Relaxed structures from a DFT study of these cases:
- dimethylbis(methylcyclopentadienyl)hafnium adsorbed on amorphous Si3N4 with 4.3 NH2 and 4.3 NH per nm²
- the reaction N-H* + Hf(MeCp)2Me2 → N-Hf(MeCp)2Me* + CH4 (Hf(MeCp)2Me2 = dimethylbis(methylcyclopentadienyl)hafnium) on amorphous Si3N4 with 4.3 NH2 and 4.3 NH per nm²
- the reaction N-H* + Hf(MeCp)2Me2 → N-Hf(MeCp)Me2* + MeCpH (Hf(MeCp)2Me2 = dimethylbis(methylcyclopentadienyl)hafnium) on amorphous Si3N4 with 4.3 NH2 and 4.3 NH per nm²

They can include metastable forms and reference structures, such as a clean host or a free molecule. Learned potentials proposed many of the starting structures, and made any amorphous part.

A slab (C14H76HfN92Si62), relaxed in r2SCAN+rVV10 with the first 78 atoms held:
245
Lattice="14.8504 0 0 -0.2059 15.6823 0 0 0 32.5" pbc="T T F"
H 13.02 4.703 6
H 5.492 12.544 6
H 11.577 2.737 6.169
H 2.224 5.796 6.18
H 4.048 10.578 6.169
H 9.546 13.637 6.18
H 4.895 0.087 6.398
H 6.408 2.757 6.418
H 12.217 7.928 6.398
H 13.73 10.598 6.418
H 0.223 4.558 6.589
H 7.545 12.399 6.589
H 4.157 3.87 6.727
H 11.479 11.711 6.727
H 0.017 7.137 6.786
H 7.34 14.978 6.786
Si 12.192 3.86 6.898
Si 4.664 11.701 6.898
H 9.923 7.277 7.009
H 2.395 15.118 7.009
H 13.265 0.943 7.178
H 5.736 8.784 7.178
N 12.342 7.451 7.282
N 4.814 15.292 7.282
H 1.965 1.413 7.474
N 8.97 2.868 7.483
N 0.587 4.529 7.536
Si 2.178 5.07 7.478
H 9.287 9.254 7.474
N 1.441 10.709 7.483
N 7.909 12.37 7.536
Si 9.501 12.911 7.478
N 3.631 4.099 7.553
H 8.647 6.42 7.608
H 5.314 6.986 7.606
N 10.953 11.94 7.553
H 1.118 14.262 7.608
H 12.636 14.827 7.606
Si 7.124 2.7 7.714
N 10.98 4.927 7.706
Si 14.446 10.541 7.714
N 3.452 12.768 7.706
N 5.484 6.014 7.828
N 12.807 13.855 7.828
Si 10.975 6.671 7.867
Si 13.918 7.426 7.882
Si 3.447 14.512 7.867
Si 6.389 15.267 7.882
N 8.33 5.551 8.019
N 0.802 13.392 8.019
N 13.073 3.293 8.276
N 5.545 11.134 8.276
N 2.119 1.667 8.433
Si 9.514 4.366 8.401
N 9.441 9.508 8.433
Si 1.986 12.207 8.401
N 6.909 1.189 8.522
Si 13.011 1.568 8.501
N 14.232 9.03 8.522
Si 5.483 9.41 8.501
Si 4.238 5.205 8.708
Si 11.56 13.046 8.708
Si 14.318 4.451 8.774
Si 6.811 5.541 8.783
N 2.79 6.118 8.84
Si 6.79 12.292 8.774
Si 14.133 13.382 8.783
N 10.112 13.959 8.84
Si 9.845 1.893 8.914
N 6.641 3.792 8.904
Si 2.317 9.734 8.914
N 13.964 11.633 8.904
N 11.346 1.037 8.985
N 3.818 8.878 8.985
N 14.023 6.166 9.137
N 6.495 14.007 9.137
N 10.729 7.092 9.543
N 3.201 14.934 9.543
Si 3.139 1.027 9.628
N 14.388 1.168 9.56
Si 0.962 2.194 9.616
Si 10.46 8.865 9.627
N 6.858 9.01 9.561
Si 8.284 10.035 9.616
N 9.864 3.39 9.788
Si 2.902 7.545 9.838
N 2.334 11.232 9.787
Si 10.223 15.387 9.84
N 9.027 0.709 9.889
N 1.499 8.551 9.892
N 4.623 1.684 9.998
Si 5.542 3.095 10.039
N 0.449 3.791 9.996
N 11.945 9.523 9.993
Si 12.861 10.936 10.033
N 7.772 11.632 9.996
Si 7.382 1.084 10.216
Si 14.702 8.922 10.215
N 4.676 4.533 10.343
N 6.414 6.386 10.316
N 12 12.374 10.345
N 13.743 14.226 10.315
N 2.149 1.868 10.807
Si 13.796 6.341 10.823
N 9.47 9.704 10.808
Si 6.275 14.185 10.825
Si 14.514 0.032 10.897
Si 6.984 7.872 10.895
N 6.789 2.482 11.093
Si 11.019 6.259 11.098
N 14.098 10.318 11.097
Si 3.498 14.103 11.1
N 6.357 0.112 11.253
N 12.505 5.325 11.269
N 13.679 7.95 11.254
N 4.982 13.167 11.269
Si 2.665 11.262 11.448
Si 10.184 3.417 11.452
Si 5.716 5.368 11.51
N 3.516 7.371 11.459
Si 13.049 13.208 11.511
N 10.834 15.214 11.462
Si 4.928 1.015 11.615
Si 0.703 4.34 11.62
N 0.39 5.974 11.593
N 8.427 7.306 11.605
Si 12.251 8.855 11.611
Si 8.029 12.183 11.62
N 7.719 13.817 11.595
N 0.899 15.152 11.616
N 11.71 2.667 11.844
N 9.949 5.095 11.756
N 4.188 10.504 11.83
N 2.429 12.938 11.756
N 11.072 7.674 12.135
N 3.548 15.515 12.141
N 2.308 4.331 12.239
N 9.634 12.169 12.24
N 13.69 0.745 12.267
Si 11.939 0.949 12.279
Si 2.692 2.665 12.261
N 6.162 8.584 12.268
Si 4.411 8.788 12.274
Si 10.011 10.503 12.257
Si 12.738 3.989 12.403
N 7.158 4.75 12.373
Si 8.512 5.78 12.421
Si 5.212 11.827 12.398
N 14.494 12.592 12.37
Si 0.995 13.626 12.424
N 9.083 2.65 12.513
Si 7.444 3.066 12.541
Si 3.1 5.925 12.543
H 0.529 6.46 12.473
N 1.565 10.503 12.516
Si -0.073 10.909 12.53
Si 10.426 13.767 12.545
H 7.856 14.287 12.486
N 4.341 2.339 12.582
N 14.4 3.464 12.579
N 11.65 10.155 12.604
N 6.874 11.305 12.579
Si 2.144 0.119 12.84
Si 9.459 7.953 12.833
N 4.751 5.665 12.9
N 12.079 13.492 12.892
Si 14.695 1.883 13.225
H 9.495 2.07 13.235
Si 7.162 9.724 13.221
H 1.964 9.876 13.205
N 1.621 1.704 13.316
N 8.938 9.54 13.314
H 12.167 10.565 13.371
H 4.797 2.59 13.454
H 5.081 5.175 13.719
N 2.126 6.478 13.836
H 12.427 13.098 13.753
N 9.444 14.325 13.829
N 11.343 0.923 13.916
N 8.981 6.639 13.87
N 3.802 8.764 13.905
N 1.467 14.484 13.878
N 6.749 2.496 14.03
N 12.328 4.608 13.957
N 14.076 10.311 14.007
N 4.783 12.423 13.954
H 11.442 5.081 14.067
H 14.02 9.302 14.091
H 3.875 12.854 14.058
H 6.864 1.509 14.232
H 2.175 7.418 14.197
H 9.551 15.259 14.194
H 11.614 0.091 14.429
H 11.742 1.709 14.421
H 1.624 5.823 14.412
H 4.059 7.927 14.418
H 4.196 9.547 14.417
H 9.101 13.656 14.501
H 9.519 6.287 14.647
H 2.022 14.109 14.633
N 14.049 1.827 14.832
H 7.046 3.022 14.843
H 12.546 4.036 14.762
H 11.488 8.653 14.789
N 6.517 9.677 14.83
H 14.535 10.659 14.841
H 5.015 11.849 14.752
H 13.924 0.884 15.181
H 6.41 8.744 15.208
H 9.859 10.783 15.232
H 13.714 6.646 15.303
H 12.42 11.583 15.355
H 14.637 2.319 15.494
H 7.061 10.224 15.487
C 11.333 8.248 15.781
H 14.3 8.204 15.92
H 9.154 8.576 16.106
C 10.331 11.29 16.064
C 11.673 11.722 16.124
C 13.726 7.31 16.173
C 10.097 8.21 16.484
C 12.324 7.625 16.581
H 14.26 6.806 16.98
H 14.307 10.275 17.163
C 9.737 11.562 17.318
C 11.893 12.29 17.406
H 8.721 11.331 17.608
C 10.331 7.597 17.732
Hf 11.522 9.807 17.698
C 11.702 7.255 17.795
H 12.821 12.712 17.76
C 13.737 9.953 18.043
C 10.693 12.209 18.147
H 14.185 9.018 18.391
H 9.604 7.445 18.515
H 12.203 6.796 18.636
H 13.916 10.711 18.815
H 10.033 13.816 19.38
C 10.437 12.806 19.489
C 10.946 9.668 19.858
H 9.868 9.718 20.05
H 9.717 12.22 20.061
H 11.354 12.879 20.075
H 11.3 8.726 20.289
H 11.407 10.482 20.427

A slab (H56N92Si62), relaxed in r2SCAN+rVV10 with the first 78 atoms held:
210
Lattice="14.8504 0 0 -0.2059 15.6823 0 0 0 32.5" pbc="T T F"
H 13.02 4.703 6
H 5.492 12.544 6
H 11.577 2.737 6.169
H 2.224 5.796 6.18
H 4.048 10.578 6.169
H 9.546 13.637 6.18
H 4.895 0.087 6.398
H 6.408 2.757 6.418
H 12.217 7.928 6.398
H 13.73 10.598 6.418
H 0.223 4.558 6.589
H 7.545 12.399 6.589
H 4.157 3.87 6.727
H 11.479 11.711 6.727
H 0.017 7.137 6.786
H 7.34 14.978 6.786
Si 12.192 3.86 6.898
Si 4.664 11.701 6.898
H 9.923 7.277 7.009
H 2.395 15.118 7.009
H 13.265 0.943 7.178
H 5.736 8.784 7.178
N 12.342 7.451 7.282
N 4.814 15.292 7.282
H 1.965 1.413 7.474
N 8.97 2.868 7.483
N 0.587 4.529 7.536
Si 2.178 5.07 7.478
H 9.287 9.254 7.474
N 1.441 10.709 7.483
N 7.909 12.37 7.536
Si 9.501 12.911 7.478
N 3.631 4.099 7.553
H 8.647 6.42 7.608
H 5.314 6.986 7.606
N 10.953 11.94 7.553
H 1.118 14.262 7.608
H 12.636 14.827 7.606
Si 7.124 2.7 7.714
N 10.98 4.927 7.706
Si 14.446 10.541 7.714
N 3.452 12.768 7.706
N 5.484 6.014 7.828
N 12.807 13.855 7.828
Si 10.975 6.671 7.867
Si 13.918 7.426 7.882
Si 3.447 14.512 7.867
Si 6.389 15.267 7.882
N 8.33 5.551 8.019
N 0.802 13.392 8.019
N 13.073 3.293 8.276
N 5.545 11.134 8.276
N 2.119 1.667 8.433
Si 9.514 4.366 8.401
N 9.441 9.508 8.433
Si 1.986 12.207 8.401
N 6.909 1.189 8.522
Si 13.011 1.568 8.501
N 14.232 9.03 8.522
Si 5.483 9.41 8.501
Si 4.238 5.205 8.708
Si 11.56 13.046 8.708
Si 14.318 4.451 8.774
Si 6.811 5.541 8.783
N 2.79 6.118 8.84
Si 6.79 12.292 8.774
Si 14.133 13.382 8.783
N 10.112 13.959 8.84
Si 9.845 1.893 8.914
N 6.641 3.792 8.904
Si 2.317 9.734 8.914
N 13.964 11.633 8.904
N 11.346 1.037 8.985
N 3.818 8.878 8.985
N 14.023 6.166 9.137
N 6.495 14.007 9.137
N 10.729 7.092 9.543
N 3.201 14.934 9.543
Si 3.139 1.026 9.629
N 14.387 1.173 9.564
Si 0.964 2.196 9.616
Si 10.45 8.86 9.638
N 6.854 9.005 9.561
Si 8.278 10.029 9.611
N 9.86 3.392 9.788
Si 2.896 7.545 9.84
N 2.324 11.232 9.79
Si 10.224 15.385 9.841
N 9.028 0.708 9.89
N 1.494 8.559 9.899
N 4.625 1.681 10
Si 5.543 3.095 10.04
N 0.45 3.794 9.997
N 11.929 9.535 9.991
Si 12.846 10.936 10.009
N 7.768 11.629 9.994
Si 7.383 1.085 10.216
Si 14.688 8.915 10.219
N 4.678 4.533 10.343
N 6.424 6.382 10.317
N 12 12.379 10.34
N 13.744 14.234 10.303
N 2.149 1.866 10.807
Si 13.796 6.334 10.82
N 9.445 9.69 10.811
Si 6.279 14.183 10.824
Si 14.515 0.033 10.895
Si 6.986 7.869 10.901
N 6.791 2.482 11.095
Si 11.03 6.288 11.114
N 14.012 10.291 11.14
Si 3.506 14.101 11.099
N 13.667 7.937 11.229
N 6.363 0.11 11.257
N 12.505 5.329 11.279
N 4.989 13.164 11.267
Si 10.191 3.428 11.448
Si 5.724 5.365 11.511
N 3.509 7.365 11.458
Si 2.654 11.261 11.453
Si 13.078 13.194 11.488
N 10.835 15.203 11.465
Si 4.93 1.013 11.617
Si 0.706 4.339 11.623
N 0.393 5.975 11.599
N 8.423 7.304 11.63
Si 12.294 8.913 11.63
Si 8.026 12.171 11.617
N 7.726 13.811 11.597
N 0.901 15.148 11.609
N 11.714 2.664 11.829
N 9.964 5.107 11.761
N 4.179 10.499 11.822
N 2.442 12.938 11.758
N 11.08 7.722 12.141
N 3.55 15.512 12.141
N 2.31 4.324 12.238
N 9.633 12.146 12.227
N 13.684 0.732 12.271
Si 11.932 0.949 12.273
Si 2.692 2.66 12.262
N 6.151 8.58 12.264
Si 4.402 8.783 12.27
Si 9.98 10.469 12.276
N 14.518 12.573 12.316
Si 12.739 3.984 12.401
N 7.166 4.75 12.379
Si 8.523 5.778 12.431
Si 5.208 11.818 12.394
Si 1.003 13.618 12.412
N 9.091 2.659 12.511
Si 7.451 3.067 12.541
Si 3.103 5.917 12.547
H 0.487 6.467 12.48
N 1.556 10.516 12.533
Si 10.437 13.732 12.528
H 7.839 14.288 12.484
N 4.341 2.334 12.586
N 14.401 3.458 12.578
Si -0.089 10.882 12.563
N 6.87 11.297 12.577
N 11.627 10.155 12.691
Si 2.143 0.113 12.837
H 12.079 11.054 12.828
N 4.756 5.659 12.893
Si 9.466 7.949 12.855
N 12.08 13.364 12.861
H 1.939 9.791 13.131
Si 14.695 1.877 13.225
H 9.511 2.086 13.235
Si 7.149 9.712 13.227
N 1.62 1.696 13.315
N 8.918 9.526 13.328
H 4.798 2.598 13.452
H 5.092 5.205 13.73
H 12.495 13.309 13.777
N 11.322 0.937 13.904
N 2.181 6.433 13.89
N 9.007 6.627 13.888
N 3.765 8.769 13.887
N 9.537 14.277 13.871
N 1.461 14.475 13.871
N 6.756 2.494 14.029
N 12.319 4.57 13.962
N 14.181 10.167 14.001
N 4.78 12.406 13.954
H 11.418 5.01 14.078
H 3.858 12.803 14.067
H 6.859 1.507 14.234
H 2.072 7.398 14.158
H 13.212 10.022 14.23
H 9.468 15.242 14.15
H 1.523 5.804 14.32
H 11.519 0.092 14.429
H 11.747 1.702 14.419
H 3.958 7.925 14.414
H 4.15 9.547 14.412
H 8.976 13.634 14.405
H 9.575 6.248 14.631
H 2.014 14.096 14.625
H 5.03 11.822 14.74
N 14.047 1.818 14.831
H 7.044 3.021 14.844
H 12.562 3.997 14.757
N 6.492 9.65 14.828
H -0.075 10.178 14.815
H 13.926 0.874 15.178
H 6.319 8.707 15.152
H 14.635 2.31 15.494
H 7.093 10.103 15.507

A slab (H56N92Si62), relaxed in r2SCAN+rVV10 with the first 78 atoms held:
210
Lattice="14.8504 0 0 -0.2059 15.6823 0 0 0 32.5" pbc="T T F"
H 13.02 4.703 6
H 5.492 12.544 6
H 11.577 2.737 6.169
H 2.224 5.796 6.18
H 4.048 10.578 6.169
H 9.546 13.637 6.18
H 4.895 0.087 6.398
H 6.408 2.757 6.418
H 12.217 7.928 6.398
H 13.73 10.598 6.418
H 0.223 4.558 6.589
H 7.545 12.399 6.589
H 4.157 3.87 6.727
H 11.479 11.711 6.727
H 0.017 7.137 6.786
H 7.34 14.978 6.786
Si 12.192 3.86 6.898
Si 4.664 11.701 6.898
H 9.923 7.277 7.009
H 2.395 15.118 7.009
H 13.265 0.943 7.178
H 5.736 8.784 7.178
N 12.342 7.451 7.282
N 4.814 15.292 7.282
H 1.965 1.413 7.474
N 8.97 2.868 7.483
N 0.587 4.529 7.536
Si 2.178 5.07 7.478
H 9.287 9.254 7.474
N 1.441 10.709 7.483
N 7.909 12.37 7.536
Si 9.501 12.911 7.478
N 3.631 4.099 7.553
H 8.647 6.42 7.608
H 5.314 6.986 7.606
N 10.953 11.94 7.553
H 1.118 14.262 7.608
H 12.636 14.827 7.606
Si 7.124 2.7 7.714
N 10.98 4.927 7.706
Si 14.446 10.541 7.714
N 3.452 12.768 7.706
N 5.484 6.014 7.828
N 12.807 13.855 7.828
Si 10.975 6.671 7.867
Si 13.918 7.426 7.882
Si 3.447 14.512 7.867
Si 6.389 15.267 7.882
N 8.33 5.551 8.019
N 0.802 13.392 8.019
N 13.073 3.293 8.276
N 5.545 11.134 8.276
N 2.119 1.667 8.433
Si 9.514 4.366 8.401
N 9.441 9.508 8.433
Si 1.986 12.207 8.401
N 6.909 1.189 8.522
Si 13.011 1.568 8.501
N 14.232 9.03 8.522
Si 5.483 9.41 8.501
Si 4.238 5.205 8.708
Si 11.56 13.046 8.708
Si 14.318 4.451 8.774
Si 6.811 5.541 8.783
N 2.79 6.118 8.84
Si 6.79 12.292 8.774
Si 14.133 13.382 8.783
N 10.112 13.959 8.84
Si 9.845 1.893 8.914
N 6.641 3.792 8.904
Si 2.317 9.734 8.914
N 13.964 11.633 8.904
N 11.346 1.037 8.985
N 3.818 8.878 8.985
N 14.023 6.166 9.137
N 6.495 14.007 9.137
N 10.729 7.092 9.543
N 3.201 14.934 9.543
Si 3.139 1.026 9.629
N 14.387 1.173 9.564
Si 0.964 2.196 9.616
Si 10.451 8.86 9.638
N 6.854 9.006 9.561
Si 8.278 10.03 9.611
N 9.86 3.392 9.788
Si 2.896 7.545 9.841
N 2.324 11.232 9.79
Si 10.224 15.386 9.841
N 9.028 0.708 9.891
N 1.494 8.559 9.899
N 4.625 1.681 9.999
Si 5.543 3.095 10.039
N 0.45 3.794 9.997
N 11.929 9.535 9.991
Si 12.846 10.935 10.009
N 7.768 11.63 9.993
Si 7.383 1.084 10.216
Si 14.688 8.916 10.219
N 4.678 4.534 10.343
N 6.423 6.383 10.316
N 12 12.379 10.34
N 13.744 14.233 10.303
N 2.149 1.866 10.807
Si 13.797 6.334 10.82
N 9.445 9.691 10.811
Si 6.279 14.183 10.824
Si 14.515 0.033 10.895
Si 6.987 7.87 10.9
N 6.788 2.481 11.096
Si 11.031 6.288 11.113
N 14.011 10.291 11.14
Si 3.505 14.101 11.099
N 13.668 7.937 11.229
N 6.363 0.109 11.257
N 12.506 5.33 11.279
N 4.989 13.164 11.267
Si 10.191 3.428 11.449
Si 5.724 5.366 11.51
N 3.509 7.365 11.458
Si 2.655 11.261 11.454
Si 13.078 13.193 11.488
N 10.834 15.203 11.466
Si 4.93 1.013 11.616
Si 0.706 4.339 11.622
N 0.394 5.975 11.599
N 8.424 7.305 11.629
Si 12.296 8.914 11.631
Si 8.026 12.17 11.616
N 7.726 13.811 11.597
N 0.901 15.148 11.61
N 11.714 2.663 11.829
N 9.965 5.108 11.761
N 4.18 10.5 11.823
N 2.442 12.938 11.758
N 11.081 7.723 12.14
N 3.55 15.512 12.141
N 2.309 4.324 12.238
N 9.633 12.146 12.227
N 13.684 0.732 12.271
Si 11.932 0.949 12.273
Si 2.691 2.659 12.263
N 6.151 8.58 12.264
Si 4.402 8.783 12.27
Si 9.981 10.469 12.276
N 14.518 12.573 12.316
Si 12.739 3.984 12.401
N 7.167 4.751 12.375
Si 8.523 5.778 12.429
Si 5.208 11.818 12.394
Si 1.003 13.618 12.412
N 9.09 2.661 12.513
Si 7.45 3.069 12.54
Si 3.103 5.916 12.547
H 0.489 6.466 12.479
N 1.556 10.515 12.532
Si 10.436 13.731 12.528
H 7.834 14.288 12.484
N 4.339 2.332 12.586
N 14.401 3.457 12.577
Si -0.089 10.882 12.563
N 6.87 11.297 12.577
N 11.628 10.156 12.691
Si 2.143 0.112 12.838
H 12.078 11.057 12.826
N 4.756 5.657 12.893
Si 9.466 7.95 12.855
N 12.079 13.361 12.861
H 1.939 9.789 13.129
Si 14.694 1.877 13.224
H 9.511 2.088 13.237
Si 7.15 9.712 13.227
N 1.618 1.696 13.315
N 8.918 9.526 13.328
H 4.804 2.614 13.443
H 5.092 5.203 13.73
H 12.497 13.326 13.777
N 11.323 0.937 13.903
N 2.181 6.433 13.889
N 9.007 6.627 13.887
N 3.766 8.768 13.887
N 9.541 14.276 13.876
N 1.461 14.475 13.871
N 6.747 2.503 14.027
N 12.319 4.571 13.961
N 14.182 10.168 14.001
N 4.784 12.408 13.955
H 11.421 5.017 14.076
H 3.862 12.802 14.07
H 9.452 15.245 14.136
H 6.809 1.511 14.223
H 2.072 7.398 14.156
H 13.213 10.031 14.238
H 1.525 5.804 14.321
H 11.5 0.088 14.427
H 11.756 1.695 14.423
H 3.958 7.924 14.414
H 4.151 9.546 14.413
H 8.958 13.639 14.392
H 9.572 6.248 14.632
H 2.015 14.097 14.626
H 5.038 11.824 14.74
N 14.045 1.818 14.83
H 7.056 3.011 14.846
H 12.559 3.997 14.757
N 6.494 9.65 14.829
H -0.065 10.154 14.807
H 13.92 0.874 15.177
H 6.315 8.707 15.151
H 14.633 2.309 15.494
H 7.1 10.096 15.508

A slab (C13H72HfN92Si62), relaxed in r2SCAN+rVV10 with the first 78 atoms held:
240
Lattice="14.8504 0 0 -0.2059 15.6823 0 0 0 32.5" pbc="T T F"
H 13.02 4.703 6
H 5.492 12.544 6
H 11.577 2.737 6.169
H 2.224 5.796 6.18
H 4.048 10.578 6.169
H 9.546 13.637 6.18
H 4.895 0.087 6.398
H 6.408 2.757 6.418
H 12.217 7.928 6.398
H 13.73 10.598 6.418
H 0.223 4.558 6.589
H 7.545 12.399 6.589
H 4.157 3.87 6.727
H 11.479 11.711 6.727
H 0.017 7.137 6.786
H 7.34 14.978 6.786
Si 12.192 3.86 6.898
Si 4.664 11.701 6.898
H 9.923 7.277 7.009
H 2.395 15.118 7.009
H 13.265 0.943 7.178
H 5.736 8.784 7.178
N 12.342 7.451 7.282
N 4.814 15.292 7.282
H 1.965 1.413 7.474
N 8.97 2.868 7.483
N 0.587 4.529 7.536
Si 2.178 5.07 7.478
H 9.287 9.254 7.474
N 1.441 10.709 7.483
N 7.909 12.37 7.536
Si 9.501 12.911 7.478
N 3.631 4.099 7.553
H 8.647 6.42 7.608
H 5.314 6.986 7.606
N 10.953 11.94 7.553
H 1.118 14.262 7.608
H 12.636 14.827 7.606
Si 7.124 2.7 7.714
N 10.98 4.927 7.706
Si 14.446 10.541 7.714
N 3.452 12.768 7.706
N 5.484 6.014 7.828
N 12.807 13.855 7.828
Si 10.975 6.671 7.867
Si 13.918 7.426 7.882
Si 3.447 14.512 7.867
Si 6.389 15.267 7.882
N 8.33 5.551 8.019
N 0.802 13.392 8.019
N 13.073 3.293 8.276
N 5.545 11.134 8.276
N 2.119 1.667 8.433
Si 9.514 4.366 8.401
N 9.441 9.508 8.433
Si 1.986 12.207 8.401
N 6.909 1.189 8.522
Si 13.011 1.568 8.501
N 14.232 9.03 8.522
Si 5.483 9.41 8.501
Si 4.238 5.205 8.708
Si 11.56 13.046 8.708
Si 14.318 4.451 8.774
Si 6.811 5.541 8.783
N 2.79 6.118 8.84
Si 6.79 12.292 8.774
Si 14.133 13.382 8.783
N 10.112 13.959 8.84
Si 9.845 1.893 8.914
N 6.641 3.792 8.904
Si 2.317 9.734 8.914
N 13.964 11.633 8.904
N 11.346 1.037 8.985
N 3.818 8.878 8.985
N 14.023 6.166 9.137
N 6.495 14.007 9.137
N 10.729 7.092 9.543
N 3.201 14.934 9.543
Si 3.138 1.026 9.628
N 14.386 1.161 9.56
Si 0.96 2.189 9.616
Si 10.46 8.867 9.626
N 6.86 9.008 9.559
Si 8.283 10.035 9.614
N 9.862 3.392 9.789
Si 2.903 7.546 9.836
N 2.337 11.232 9.787
Si 10.224 15.387 9.838
N 9.028 0.709 9.891
N 1.501 8.55 9.891
N 4.621 1.685 10.001
Si 5.544 3.095 10.041
N 0.446 3.787 9.997
N 11.943 9.526 9.992
Si 12.868 10.937 10.036
N 7.769 11.631 9.997
Si 7.381 1.084 10.217
Si 14.706 8.929 10.214
N 4.679 4.535 10.345
N 6.422 6.385 10.318
N 11.998 12.371 10.343
N 13.746 14.213 10.325
N 2.145 1.861 10.808
Si 13.8 6.344 10.823
N 9.468 9.704 10.806
Si 6.264 14.185 10.824
Si 14.513 0.024 10.899
Si 6.988 7.873 10.896
N 6.795 2.486 11.092
Si 11.026 6.26 11.101
N 14.115 10.326 11.084
Si 3.485 14.098 11.102
N 6.353 0.113 11.252
N 12.509 5.325 11.267
N 13.681 7.954 11.254
N 4.973 13.165 11.269
Si 10.186 3.418 11.452
Si 5.723 5.369 11.512
N 3.519 7.369 11.457
Si 2.652 11.256 11.452
Si 13.044 13.194 11.52
N 10.839 15.215 11.459
Si 4.921 1.009 11.615
Si 0.704 4.34 11.619
N 0.394 5.975 11.592
N 8.429 7.309 11.615
Si 12.252 8.864 11.603
Si 8.021 12.186 11.62
N 7.707 13.818 11.593
N 0.896 15.14 11.619
N 11.712 2.665 11.836
N 9.957 5.096 11.764
N 4.182 10.501 11.833
N 2.417 12.933 11.762
N 11.082 7.677 12.143
N 3.542 15.51 12.143
N 2.309 4.328 12.238
N 9.627 12.176 12.233
N 13.691 0.746 12.265
Si 11.941 0.949 12.276
Si 2.691 2.661 12.26
N 6.166 8.587 12.266
Si 4.415 8.789 12.271
Si 10.01 10.513 12.25
Si 12.74 3.985 12.4
N 7.166 4.754 12.381
Si 8.521 5.784 12.429
Si 5.205 11.825 12.4
N 14.478 12.568 12.407
Si 0.979 13.612 12.435
N 9.087 2.655 12.519
Si 7.448 3.068 12.541
Si 3.104 5.922 12.535
H 0.536 6.456 12.475
N 1.56 10.498 12.522
Si 10.424 13.769 12.539
H 7.853 14.296 12.478
N 4.341 2.336 12.583
N 14.402 3.464 12.583
N 11.662 10.192 12.569
Si -0.093 10.872 12.566
N 6.868 11.306 12.581
Si 2.138 0.113 12.841
Si 9.467 7.964 12.832
N 4.755 5.662 12.901
N 12.073 13.502 12.901
Si 14.696 1.88 13.225
H 9.497 2.061 13.231
Si 7.168 9.727 13.224
H 1.948 9.844 13.191
N 1.621 1.701 13.315
N 8.948 9.549 13.314
H 4.793 2.584 13.456
H 12.066 10.423 13.467
H 5.08 5.16 13.715
H 13.952 9.129 13.716
H 12.374 12.966 13.704
N 2.123 6.483 13.825
N 9.433 14.333 13.816
N 11.346 0.922 13.913
N 9.003 6.65 13.88
N 3.824 8.751 13.912
N 1.457 14.485 13.88
N 6.748 2.494 14.028
N 12.321 4.588 13.956
N 14.123 10.1 13.973
N 4.775 12.417 13.957
H 11.402 4.986 14.083
H 3.881 12.87 14.074
H 6.844 1.503 14.218
H 2.231 7.413 14.201
H 9.54 15.263 14.191
H 11.619 0.086 14.42
H 11.743 1.707 14.42
H 1.692 5.815 14.444
H 4.128 7.922 14.413
H 4.21 9.544 14.415
H 9.042 13.665 14.461
H 9.57 6.274 14.626
H 12.247 7.753 14.638
H 1.969 14.122 14.67
N 14.057 1.812 14.835
H 7.061 3.004 14.845
H 12.605 4.044 14.759
N 6.534 9.661 14.837
H 5.027 11.861 14.761
H 1.575 11.639 14.892
H 13.909 0.866 15.164
H 6.428 8.714 15.183
H 11.058 11.049 15.297
H -0.06 7.369 15.384
H 14.42 13.333 15.426
H 14.663 2.274 15.503
H 7.127 10.157 15.493
C 12.668 8.006 15.604
H 11.996 12.514 15.623
H 10.065 9.036 15.771
C 1.014 11.697 15.815
C 11.841 11.475 15.933
C 14.01 7.79 16.003
Hf 13.777 10.289 15.999
C -0.048 12.58 16.099
H 2.327 9.141 16.209
C 11.957 8.567 16.689
C 10.484 8.792 16.749
C 1.208 10.84 16.928
H 11.41 11.535 16.941
H 9.988 7.882 17.102
C 2.296 9.822 17.062
H 3.272 10.314 17.11
C 14.142 8.235 17.336
H 10.226 9.596 17.44
C 14.336 12.289 17.405
C 12.881 8.734 17.752
H 0.189 8.198 17.931
C 0.263 11.228 17.916
H 13.52 12.781 17.91
H 2.184 9.234 17.973
H 12.65 9.146 18.725
H 0.156 10.773 18.89
